Relaxed structures from a DFT study of one H2O molecule in amorphous Al3O3N

They can include metastable forms, forms that only their symmetry keeps from distorting, and reference structures, such as a clean host or a free molecule. Many lattices were held, and may come from another functional. Learned potentials proposed many of the starting structures, and made any amorphous part.

A cell of the film with one added H2O (48 Al, 2 H, 16 N and 49 O atoms), relaxed in r2SCAN+rVV10:
115
Lattice="10.8685 0.0318 0.322 0.03 10.8034 -0.1693 0.3227 -0.1764 10.2041" pbc="T T T"
Al 0.611 1.995 0.19
O 0.348 8.6 0.168
Al 6.091 8.933 0.33
O 7.793 0.505 0.447
Al 3.522 8.4 0.392
Al 9.275 10.272 0.424
Al 8.383 2.201 0.519
O 2.65 4.511 0.568
Al 1.623 6.018 0.589
Al 7.142 4.756 0.663
N 10.6 5.922 1.021
O 4.592 9.662 1.047
N 9.911 2.888 1.157
Al 5.517 2.015 1.511
N 7.057 3.105 1.518
N 2.45 7.353 1.591
O 7.599 6.129 1.658
O 1.475 10.124 1.728
Al 0.813 8.42 1.913
N 6.931 8.772 1.935
N 1.298 2.367 2.046
Al 2.651 3.587 2.053
O 9.428 10.265 2.167
O 4.295 3.009 2.443
Al 9.286 6.136 2.461
Al 5.463 9.646 2.65
O 5.504 0.726 2.787
Al 6.404 7.046 2.787
Al 1.626 0.785 2.906
O 5.203 5.6 2.879
Al 10.48 3.16 3.049
Al 3.559 6.536 3.001
N 10.068 7.754 2.958
Al 8.443 8.888 2.992
O 4.743 7.994 3.149
Al 7.906 3.191 3.151
O 9.075 4.547 3.218
O 2.481 4.969 3.172
O 9.107 1.968 3.494
Al 5.022 4.038 3.745
Al 9.654 0.348 3.897
O 2.932 0.394 4.022
O 7.71 7.333 3.981
N 0.436 0.637 4.341
Al 4.6 0.632 4.34
O 6.578 3.232 4.337
N 0.186 3.724 4.448
O 5.447 9.908 4.519
O 0.82 8.618 4.612
N 8.916 9.758 4.64
O 3.381 6.848 4.841
Al 9.993 8.194 4.774
Al 2.017 4.39 4.89
H 7.205 4.67 4.961
Al 4.618 8.365 5.091
Al 1.676 10.271 5.052
N 4.03 4.279 5.26
Al 0.5 2.155 5.414
O 5.744 6.955 5.408
O 3.027 9.186 5.442
Al 1.913 7.558 5.527
O 4.92 1.688 5.668
O 2.118 2.69 5.824
O 7.454 5.165 5.766
Al 10.356 5.164 5.776
O 9.469 6.822 5.799
Al 7.481 7.068 5.84
N 1.202 5.764 5.923
O 8.31 1.581 5.99
Al 6.607 2.101 6.018
Al 4.512 5.861 6.005
Al 8.224 10.462 6.183
Al 3.75 2.855 6.376
H 7.094 4.571 6.5
O 7.315 8.874 6.579
O 1.49 10.5 6.861
O 4.636 8.432 7.025
O 9.462 4.319 7.142
O 6.712 0.442 7.312
O 10.536 1.774 7.277
O 6.683 3.282 7.313
O 1.856 7.92 7.263
Al 8.956 2.597 7.376
Al 3.025 9.314 7.434
Al 5.733 9.736 7.368
Al 1.211 6.375 7.646
O 9.318 10.039 7.606
O 4.691 5.609 7.692
O 4.19 -0.081 7.894
N 7.57 6.777 8.005
Al 10.816 0.213 8.134
N 3.859 2.915 8.219
Al 8.215 8.579 8.213
Al 8.923 5.598 8.253
O 10.423 6.524 8.595
Al 5.905 6.262 8.716
Al 5.624 3.287 8.761
O 8.369 2.017 8.937
Al 2.652 4.007 9.033
O 2.134 5.726 8.971
O 6.752 9.571 8.974
Al 7.1 0.678 9.145
Al 3.955 1.193 9.061
O 1.039 3.287 9.199
O 2.953 9.06 9.326
O 8.882 4.6 9.728
O 6.157 4.714 9.696
N 5.621 1.639 9.849
O 9.078 8.5 9.857
N 10.972 0.207 9.982
O 2.523 0.908 10.019
O 5.362 7.385 9.985
Al 1.668 10.042 10.077
Al 10.373 7.281 10.204
Al 10.527 4.171 10.344

A cell of the film with one added H2O (48 Al, 2 H, 16 N and 49 O atoms), relaxed in r2SCAN+rVV10:
115
Lattice="10.8685 0.0318 0.322 0.03 10.8034 -0.1693 0.3227 -0.1764 10.2041" pbc="T T T"
O 0.35 8.561 0.136
Al 0.567 2.007 0.158
Al 3.519 8.349 0.387
Al 6.114 8.893 0.357
Al 9.25 10.262 0.415
O 7.762 0.47 0.467
Al 8.331 2.178 0.559
O 2.673 4.532 0.56
Al 1.615 6.014 0.585
Al 7.134 4.73 0.669
H 2.918 1.094 0.802
N 10.593 5.914 0.987
N 9.877 2.89 1.133
O 4.605 9.589 1.13
H 3.888 0.013 1.478
N 7.009 3.087 1.548
O 3.488 0.942 1.647
Al 5.369 1.976 1.572
N 2.445 7.354 1.596
O 7.621 6.1 1.681
O 1.47 10.121 1.686
Al 0.801 8.43 1.901
N 6.956 8.749 1.948
N 1.303 2.401 2.002
Al 2.664 3.636 2.07
O 9.445 10.25 2.154
Al 9.335 6.119 2.422
O 4.322 3.125 2.519
Al 6.433 7.032 2.796
Al 5.553 9.622 2.759
O 5.615 0.692 2.915
Al 1.826 0.81 2.856
O 5.194 5.662 2.852
Al 10.507 3.142 3.029
Al 3.557 6.556 3.021
N 10.067 7.741 2.963
Al 8.466 8.899 3.007
Al 7.924 3.248 3.157
O 9.14 4.563 3.222
O 2.458 5.022 3.181
O 4.766 8.011 3.237
O 9.112 1.98 3.486
Al 5.069 4.141 3.771
Al 9.709 0.358 3.873
O 7.664 7.424 4.023
O 2.989 0.385 4.162
N 0.508 0.65 4.276
O 6.638 3.439 4.364
N 0.217 3.705 4.428
Al 4.674 0.597 4.455
O 0.827 8.604 4.621
O 5.501 9.862 4.641
N 8.95 9.783 4.65
Al 10 8.193 4.779
Al 2.007 4.384 4.89
O 3.421 6.832 4.896
Al 4.643 8.3 5.138
Al 1.699 10.281 5.05
N 4.007 4.276 5.258
Al 0.488 2.138 5.405
O 5.829 6.746 5.473
Al 1.923 7.554 5.539
O 3.03 9.146 5.476
O 5.005 1.754 5.688
Al 10.343 5.137 5.716
O 9.39 6.769 5.749
O 8.208 1.6 5.946
Al 6.636 2.418 5.863
O 2.092 2.691 5.876
N 1.171 5.772 5.9
Al 7.492 7.198 5.861
Al 4.493 5.803 6.075
Al 8.185 10.521 6.173
Al 3.742 2.848 6.356
O 7.312 8.891 6.563
O 1.462 10.503 6.855
O 9.318 4.336 6.996
O 4.674 8.379 7.031
O 10.434 1.781 7.235
O 1.845 7.905 7.286
O 6.748 0.38 7.41
Al 8.802 2.615 7.371
O 6.785 3.3 7.354
Al 3.028 9.286 7.416
Al 5.746 9.726 7.361
Al 1.179 6.357 7.631
O 9.304 10.022 7.593
O 4.179 -0.104 7.811
O 4.586 5.618 7.77
N 7.536 6.775 7.936
Al 10.772 0.229 8.104
N 3.891 2.94 8.186
Al 8.862 5.571 8.184
Al 8.201 8.594 8.211
O 10.379 6.494 8.549
Al 5.885 6.244 8.706
Al 5.677 3.261 8.755
Al 3.974 1.216 8.921
O 8.365 1.998 8.977
Al 2.677 4.027 9.02
O 2.097 5.73 8.969
O 6.729 9.505 9.004
Al 7.084 0.663 9.166
O 1.046 3.3 9.185
O 2.989 9.079 9.336
O 8.861 4.606 9.686
O 6.16 4.712 9.693
O 2.478 0.923 9.845
N 5.595 1.62 9.842
O 9.064 8.477 9.851
N 10.944 0.195 9.964
O 5.37 7.359 10.011
Al 1.608 9.99 10.027
Al 10.358 7.253 10.159
Al 10.505 4.163 10.306

A cell of the film with one added H2O (48 Al, 2 H, 16 N and 49 O atoms), relaxed in r2SCAN+rVV10:
115
Lattice="10.8685 0.0318 0.322 0.03 10.8034 -0.1693 0.3227 -0.1764 10.2041" pbc="T T T"
Al 1.356 10.207 -0.122
Al 0.658 1.995 0.199
O 0.335 8.613 0.21
Al 6.072 8.931 0.314
Al 3.525 8.36 0.428
Al 9.308 10.252 0.445
O 7.841 0.501 0.473
Al 8.402 2.198 0.573
O 2.705 4.513 0.587
Al 7.186 4.759 0.648
Al 1.651 6.003 0.599
N 10.629 5.93 0.983
N 9.95 2.915 1.149
O 4.578 9.635 1.067
Al 5.568 2.006 1.524
N 7.093 3.135 1.556
N 2.447 7.339 1.618
O 7.64 6.111 1.691
O 1.494 10.118 1.734
N 6.947 8.777 1.894
N 1.348 2.357 2.031
Al 0.795 8.428 1.988
Al 2.7 3.578 2.063
O 9.443 10.26 2.191
Al 9.357 6.139 2.427
O 4.342 3.011 2.463
Al 5.485 9.637 2.655
O 5.52 0.712 2.81
O 5.197 5.622 2.848
Al 6.419 7.055 2.758
Al 1.648 0.777 2.911
Al 10.519 3.138 3.022
Al 3.569 6.53 3.005
N 10.035 7.749 3.01
Al 8.438 8.902 3.035
Al 7.934 3.291 3.201
O 2.502 4.966 3.179
O 4.756 7.992 3.189
O 9.161 4.587 3.252
O 9.105 2.001 3.477
Al 5.041 4.085 3.753
Al 9.646 0.373 3.904
O 7.577 7.525 4.016
O 2.934 0.353 4.052
N 0.439 0.652 4.322
Al 4.608 0.611 4.36
O 6.604 3.383 4.366
N 0.237 3.675 4.41
O 0.903 8.563 4.455
O 5.444 9.883 4.546
N 8.93 9.809 4.691
Al 2.007 4.353 4.88
O 3.434 6.848 4.882
Al 9.991 8.203 4.88
Al 1.631 10.243 5.042
Al 4.651 8.317 5.103
N 3.987 4.244 5.265
Al 0.463 2.147 5.433
O 5.826 6.732 5.458
Al 1.929 7.535 5.498
O 4.936 1.727 5.633
Al 10.299 5.103 5.639
O 9.289 6.617 5.589
O 3.008 9.201 5.564
Al 7.478 7.205 5.838
O 8.211 1.631 5.93
Al 6.583 2.338 5.883
O 2.082 2.645 5.913
N 1.145 5.763 5.851
Al 4.509 5.779 6.053
Al 8.112 10.597 6.163
Al 3.731 2.816 6.397
O 7.32 8.936 6.558
O 1.014 10.328 6.765
O 10.125 8.472 6.933
O 9.303 4.362 6.974
O 4.737 8.369 7.006
H 10.877 9.174 7.093
O 6.618 0.473 7.327
O 10.413 1.924 7.273
O 6.783 3.29 7.331
O 1.911 7.813 7.266
Al 8.746 2.686 7.361
H 10.386 7.631 7.382
Al 5.738 9.761 7.382
Al 3.131 9.132 7.492
Al 1.283 6.241 7.607
O 4.152 10.646 7.738
O 4.602 5.617 7.751
O 8.98 10.461 7.821
N 7.57 6.808 7.922
Al 10.619 0.419 8.201
N 3.938 2.871 8.232
Al 8.88 5.587 8.169
Al 8.263 8.66 8.156
O 10.467 6.47 8.523
Al 5.911 6.247 8.685
Al 5.73 3.204 8.774
O 8.369 2.108 9.003
O 2.157 5.678 8.981
O 6.745 9.541 8.972
Al 7.251 0.62 9.091
Al 4.018 1.147 9.084
Al 2.745 3.979 9.057
O 1.107 3.275 9.199
O 2.947 8.983 9.341
O 6.209 4.7 9.666
O 8.923 4.651 9.685
O 9.155 8.506 9.768
N 5.692 1.577 9.864
N 10.988 0.232 10.006
O 2.558 0.872 10.013
O 5.365 7.359 9.982
Al 10.417 7.274 10.153
Al 10.563 4.168 10.302

A cell of the film with one added H2O (48 Al, 2 H, 16 N and 49 O atoms), relaxed in r2SCAN+rVV10:
115
Lattice="10.7521 0.0574 -0.0054 0.0575 10.6092 -0.0894 -0.0056 -0.0897 10.7715" pbc="T T T"
Al 10.296 10.356 0.111
Al 5.258 0.335 0.284
O 0.269 5.888 0.303
O 6.858 1.058 0.598
O 8.47 4.028 0.646
Al 7.063 2.825 0.67
O 8.696 6.854 0.66
O 0.215 8.57 0.709
O 4.31 7.029 0.797
O 5.872 9.466 1.013
H 0.816 6.162 1.111
O 4.071 1.285 1.271
Al 2.521 0.35 1.351
Al 5.509 5.578 1.455
O 9.222 0.253 1.576
Al 1.376 2.99 1.742
N 2.945 3.994 1.742
O 3.085 9.306 1.709
Al 7.483 10.339 1.686
N 5.899 3.666 1.81
Al 4.685 8.437 1.832
Al 1.477 8.46 1.9
Al 4.338 2.804 2.238
O 1.731 6.79 2.24
Al 9.089 4.198 2.254
O 6.634 6.627 2.351
Al 8.301 7.171 2.368
O 0.051 3.76 2.518
O 8.372 8.904 2.505
O 1.803 1.471 2.572
Al 2.768 5.539 2.869
O 0.769 9.701 2.912
O 4.447 5.868 3.093
Al 9.726 10.042 3.078
O 6.675 0.413 3.211
O 8.242 2.968 3.185
N 9.236 5.769 3.312
O 5.184 8.5 3.552
Al 6.521 3.299 3.654
O 10.118 1.09 3.946
Al 1.074 0.582 3.997
O 4.822 2.604 3.968
Al 10.729 4.88 3.976
Al 5.76 6.732 4.053
Al 5.728 10.096 4.152
N 1.704 5.189 4.469
Al 9.059 2.257 4.67
N 6.615 4.811 4.666
O 7.438 7.427 4.717
O 9.606 9.342 4.735
O 4.117 0.191 4.812
Al 8.13 5.786 4.819
O 10.091 3.706 5.177
O 2.955 7.846 5.188
O 2.206 2.083 5.307
Al 4.095 1.987 5.478
O 7.537 2.072 5.533
Al 8.102 8.855 5.507
Al 3.126 9.567 5.483
N 1.443 10.241 5.479
Al 2.197 3.837 5.622
Al 1.762 6.671 5.564
O 6.721 9.992 5.668
O 5.144 6.552 5.801
Al 5.431 4.811 6.053
Al 10.72 9.271 6.226
N 3.849 3.924 6.346
O 0.386 7.398 6.345
O 8.91 5.791 6.397
Al 6.77 0.965 6.624
Al 1.332 1.061 6.695
O 10.452 1.656 6.713
Al 4.048 7.379 6.821
O 5.044 1.462 6.992
Al 10.391 3.385 6.961
O 4.065 9.19 6.974
N 9 8.784 7.103
O 1.307 4.006 7.196
O 2.528 6.401 7.253
O 6.297 4.535 7.602
Al 9.422 7.069 7.578
Al 8.046 4.871 7.682
O 1.016 9.362 7.882
Al 2.936 4.523 7.973
O 7.716 0.667 8.111
Al 1.342 7.637 8.145
N 9.135 3.581 8.191
N 2.123 1.213 8.322
Al 3.953 1.545 8.516
Al 5.004 9.143 8.5
Al 8.247 9.596 8.526
N 4.758 7.247 8.573
N 8.143 6.327 8.819
Al 8.514 2.076 8.929
O 10.682 6.996 8.854
O 6.698 8.831 8.903
Al 2.257 10.021 9.133
N 4.013 3.302 9.227
Al 5.733 4.029 9.234
Al 6.454 6.978 9.173
N 4.268 -0.043 9.519
O 2.438 8.189 9.498
Al 0.858 1.587 9.697
O 6.938 2.789 9.652
O 2.651 5.397 9.68
O 9.86 1.269 9.807
Al 3.592 6.924 9.948
O 9.232 9.178 9.909
N 6.166 5.446 10.397
H 0.907 5.584 10.372
Al 9.985 7.52 10.446
Al 8.036 5.428 10.476
Al 2.896 3.879 10.61
N 1.327 0.128 10.744
O 1.342 2.962 10.706

A cell of the film with one added H2O (48 Al, 2 H, 16 N and 49 O atoms), relaxed in r2SCAN+rVV10:
115
Lattice="10.7521 0.0574 -0.0054 0.0575 10.6092 -0.0894 -0.0056 -0.0897 10.7715" pbc="T T T"
Al 10.293 10.454 0.112
Al 5.234 0.317 0.305
O 6.828 1.045 0.612
O 0.202 8.588 0.629
Al 7.011 2.809 0.667
O 8.391 3.95 0.715
O 8.857 6.817 0.65
O 4.357 7.001 0.772
O 5.858 9.45 1.028
O 4.055 1.267 1.297
Al 2.503 0.336 1.361
Al 5.569 5.582 1.416
O 9.209 0.276 1.585
Al 1.372 2.985 1.741
O 3.066 9.282 1.673
Al 7.475 10.323 1.682
N 5.852 3.664 1.8
N 2.925 3.997 1.765
Al 1.441 8.42 1.847
Al 4.66 8.413 1.833
Al 4.299 2.803 2.243
Al 9.062 4.142 2.278
O 6.678 6.617 2.345
O 1.736 6.804 2.268
Al 8.352 7.136 2.332
O 0.028 3.728 2.506
O 8.402 8.873 2.451
O 1.788 1.461 2.582
Al 2.765 5.562 2.856
O 0.751 9.688 2.868
O 4.459 5.878 3.074
Al 9.714 10.022 3.067
O 6.715 0.363 3.24
O 8.188 2.941 3.212
N 9.23 5.735 3.308
Al 6.475 3.346 3.623
O 5.172 8.489 3.55
Al 1.052 0.55 3.979
O 10.098 1.061 3.961
O 4.814 2.602 3.974
Al 10.737 4.862 3.953
Al 5.759 6.731 4.043
Al 5.726 10.075 4.16
N 1.694 5.185 4.483
Al 9.022 2.231 4.652
N 6.607 4.819 4.673
O 7.431 7.429 4.73
O 9.613 9.306 4.723
O 4.122 0.184 4.823
Al 8.127 5.792 4.799
O 10.093 3.661 5.151
O 2.937 7.841 5.215
O 2.213 2.088 5.332
Al 4.09 1.987 5.487
Al 8.102 8.855 5.505
Al 3.129 9.559 5.491
N 1.444 10.235 5.47
O 7.564 2.065 5.598
Al 2.195 3.844 5.639
Al 1.741 6.666 5.578
O 6.712 9.979 5.686
O 5.135 6.557 5.794
Al 5.418 4.822 6.057
Al 10.722 9.287 6.231
N 3.842 3.936 6.367
O 8.95 5.785 6.358
O 0.367 7.389 6.399
Al 6.745 0.958 6.626
Al 1.355 1.053 6.696
O 10.468 1.62 6.768
Al 4.044 7.369 6.83
Al 10.388 3.349 6.912
O 5.037 1.47 6.999
O 4.059 9.18 6.992
N 9.012 8.808 7.103
O 1.281 4.01 7.21
O 2.512 6.407 7.272
Al 9.468 7.087 7.532
O 6.304 4.545 7.595
Al 8.035 4.914 7.631
O 1.028 9.373 7.89
Al 2.935 4.534 7.999
O 7.69 0.673 8.109
N 9.113 3.579 8.147
Al 1.369 7.657 8.184
N 2.151 1.221 8.317
Al 3.972 1.568 8.537
Al 4.99 9.116 8.524
Al 8.191 9.614 8.484
N 4.774 7.213 8.578
N 8.183 6.374 8.764
Al 8.488 2.064 8.918
O 10.688 7.063 8.934
O 6.687 8.818 8.909
Al 2.282 10.042 9.138
Al 5.761 4.053 9.245
Al 6.483 6.945 9.186
N 4.03 3.329 9.256
H 9.887 4.19 9.302
N 4.269 -0.044 9.525
O 2.48 8.218 9.502
O 6.931 2.766 9.639
Al 0.891 1.601 9.682
O 2.638 5.414 9.679
H 10.703 5.508 9.678
O 9.875 1.339 9.807
Al 3.591 6.913 9.948
O 9.15 9.331 9.91
O 10.156 4.819 10.11
N 6.312 5.439 10.392
Al 8.28 5.359 10.42
Al 9.826 7.747 10.368
Al 2.881 3.923 10.631
N 1.325 0.145 10.737
O 1.389 2.933 10.715

A cell of the film with one added H2O (48 Al, 2 H, 16 N and 49 O atoms), relaxed in r2SCAN+rVV10:
115
Lattice="10.7521 0.0574 -0.0054 0.0575 10.6092 -0.0894 -0.0056 -0.0897 10.7715" pbc="T T T"
N 1.32 0.26 0.017
Al 10.292 10.422 0.136
Al 5.207 0.301 0.309
O 6.803 1.04 0.629
Al 7.037 2.798 0.643
O 8.477 3.961 0.623
O 8.978 6.639 0.633
O 4.428 7.033 0.745
O 0.188 8.574 0.73
O 5.855 9.45 1.05
O 4.031 1.206 1.33
Al 5.55 5.587 1.396
Al 2.44 0.287 1.466
O 9.18 0.317 1.575
Al 1.388 2.974 1.707
N 2.957 3.952 1.706
Al 7.472 10.295 1.664
N 5.876 3.661 1.768
Al 4.641 8.416 1.846
O 3.042 9.248 1.775
O 1.886 6.703 1.954
Al 1.406 8.353 1.988
Al 4.317 2.766 2.205
Al 9.074 4.152 2.231
O 6.727 6.568 2.315
Al 8.379 7.102 2.274
O 8.494 8.833 2.392
O 10.767 3.724 2.479
O 1.812 1.52 2.636
Al 2.791 5.513 2.778
O 0.769 9.844 2.821
O 4.484 5.861 3.038
Al 9.707 10.12 3.042
O 8.183 2.981 3.199
O 6.822 0.278 3.287
N 9.298 5.725 3.312
H 10.579 6.894 3.504
O 5.214 8.467 3.546
Al 6.462 3.398 3.59
O 4.836 2.603 3.946
O 0.436 7.538 3.898
Al 1.05 0.635 4.036
O 10.07 1.1 4.005
Al 10.754 4.707 3.973
Al 5.785 6.72 4.029
Al 5.743 10.056 4.176
H 10.508 8.302 4.277
N 1.695 5.167 4.416
Al 8.965 2.256 4.672
N 6.63 4.851 4.659
O 7.483 7.444 4.707
O 9.638 9.317 4.726
O 4.131 0.19 4.807
Al 8.161 5.804 4.81
O 10.052 3.643 5.206
O 2.928 7.874 5.176
O 2.208 2.108 5.331
Al 1.569 6.815 5.334
Al 4.108 2.015 5.481
Al 8.104 8.863 5.538
Al 3.115 9.588 5.493
N 1.421 10.269 5.519
O 7.523 2.064 5.614
Al 2.227 3.89 5.623
O 6.709 9.971 5.719
O 5.143 6.58 5.771
Al 5.437 4.849 6.051
N 3.875 3.94 6.337
O 8.962 5.815 6.378
Al 10.732 9.362 6.4
O 0.366 7.443 6.493
Al 6.731 0.953 6.664
Al 1.365 1.114 6.728
O 10.469 1.643 6.847
Al 3.983 7.359 6.773
O 5.019 1.461 7.006
Al 10.393 3.383 7.001
O 4.031 9.18 6.977
N 9.003 8.83 7.137
O 1.309 4.003 7.185
O 2.491 6.4 7.22
O 6.319 4.56 7.586
Al 9.495 7.095 7.582
Al 8.059 4.92 7.652
Al 2.924 4.603 7.963
O 0.994 9.37 7.98
O 7.696 0.677 8.136
N 9.128 3.635 8.233
Al 1.368 7.608 8.19
N 2.135 1.217 8.357
Al 3.952 1.558 8.546
N 4.74 7.208 8.542
Al 4.958 9.105 8.501
Al 8.184 9.615 8.541
N 8.163 6.388 8.784
Al 8.516 2.091 8.923
O 6.661 8.821 8.912
O 10.699 6.993 8.97
Al 6.44 6.953 9.145
N 4.009 3.323 9.231
Al 5.733 4.027 9.212
Al 2.269 10.042 9.189
N 4.259 -0.058 9.525
O 2.474 8.221 9.515
O 6.919 2.762 9.632
Al 0.857 1.609 9.7
O 2.657 5.43 9.655
O 9.854 1.287 9.817
Al 3.585 6.926 9.958
O 9.155 9.256 9.957
N 6.251 5.428 10.362
Al 8.124 5.351 10.376
Al 9.912 7.678 10.402
Al 2.848 3.932 10.582
O 1.289 3.018 10.681
